Relaxed surfaces of Na2MgH2Mn2P2 (I4/mmm)

Miller indices refer to the conventional cell with roughly a = 4.0 Å, c = 16.6 Å. A slab's termination, or an adsorbate's site, needn't be the most stable one. Unless it was free, the lattice is the bulk crystal's, which may come from another functional.

A (001) slab (4 H, 2 Mg, 4 Mn, 4 Na and 4 P atoms), relaxed in r2SCAN with the first 6 atoms held:
18
Lattice="4.0046 0 0 0 4.0046 0 0 0 29.8637" pbc="T T F"
Na 2.002 2.002 12.458
Mg 0 0 14.107
H 2.002 0 14.107
H 0 2.002 14.107
Na 2.002 2.002 15.756
P 0 0 16.886
Na 0 0 7.511
P 2.002 2.002 8.52
Mn 2.002 0 9.938
Mn 0 2.002 9.938
P 0 0 11.332
Mn 2.002 0 18.282
Mn 0 2.002 18.282
P 2.002 2.002 19.658
Na 0 0 20.951
Mg 2.002 2.002 22.292
H 2.002 0 22.466
H 0 2.002 22.467

A (001) slab (8 H, 4 Mg, 8 Mn, 8 Na and 8 P atoms), relaxed in r2SCAN:
36
Lattice="4.0046 0 0 0 8.0092 0 0 0 31.5126" pbc="T T F"
H 2.002 0.544 7.335
H 0 6.159 7.275
Mg 0 7.895 7.652
Na 2.002 5.613 8.721
Na 2.002 2.056 9.146
P 0 0.022 10.197
P 0 3.948 10.201
Mn 0 5.979 11.536
Mn 0 1.995 11.626
Mn 2.002 3.984 11.596
Mn 2.002 7.995 11.572
P 2.002 1.977 12.998
P 2.002 5.999 12.958
Na 0 4 14.107
Na 0 7.979 14.108
H 0 1.991 15.757
Mg 2.002 1.984 15.756
H 2.002 3.998 15.757
H 0 5.99 15.756
Mg 2.002 5.993 15.757
H 2.002 7.984 15.756
Na 0 4 17.406
Na 0 7.98 17.405
P 2.002 1.977 18.515
P 2.002 5.999 18.555
Mn 0 1.995 19.887
Mn 2.002 3.984 19.917
Mn 2.002 7.995 19.941
Mn 0 5.979 19.976
P 0 0.022 21.316
P 0 3.948 21.311
Na 2.002 2.056 22.368
Na 2.002 5.612 22.791
Mg 0 7.894 23.862
H 2.002 0.545 24.179
H 0 6.158 24.241

A (107) slab (12 H, 6 Mg, 12 Mn, 12 Na and 12 P atoms, net moment 0.1 μB), relaxed in r2SCAN with the first 22 atoms held:
54
Lattice="4.0046 0 0 -2.0023 16.3129 0 0 0 26.7751" pbc="T T F"
Na 0 6.867 11.115
P 2.002 4.569 11.169
H 0 9.431 11.508
Mg 2.002 9.431 11.508
P 2.002 14.294 11.846
Na 0 11.995 11.9
Mn 0 0.415 12.02
H 2.002 7.711 12.532
Mn 0 15.007 13.044
P 2.002 1.128 13.218
Na 0 3.427 13.164
H 0 5.991 13.557
Mg 2.002 5.991 13.557
Na 0 8.555 13.949
P 2.002 10.853 13.895
Mn 2.002 13.287 14.069
H 2.002 4.27 14.581
Mn 0 11.567 15.093
Na 2.002 16.299 15.213
P 0 14.001 15.267
H 0 2.55 15.606
Mg 2.002 2.55 15.606
H 2.002 0.153 7.134
Na 2.002 2.776 7.688
Mg 2.002 16.255 7.696
P 0 4.867 7.773
Mn 0 7.226 8.037
H 2.002 14.521 8.415
Mn 2.002 5.612 8.919
P 2.002 8.075 9.042
Na 0 10.158 9.114
H 0 12.706 9.311
Mg 2.002 12.986 9.622
P 0 1.446 9.767
Mn 0 3.902 9.974
Na 0 15.443 9.953
H 2.002 11.171 10.321
Mn 2.002 2.158 10.989
P 2.002 7.385 15.889
Na 0 5.111 15.976
Mn 2.002 9.817 16.118
H 2.002 0.845 16.628
Mn 0 8.068 17.078
P 0 10.509 17.3
Mg 0 15.349 17.486
H 2.002 15.802 17.653
Na 2.002 12.786 17.833
Na 0 1.793 17.989
P 2.002 3.896 18.045
Mn 2.002 6.363 18.138
H 0 13.961 18.649
Mn 0 4.752 19.047
P 0 7.102 19.29
Na 2.002 9.242 19.313
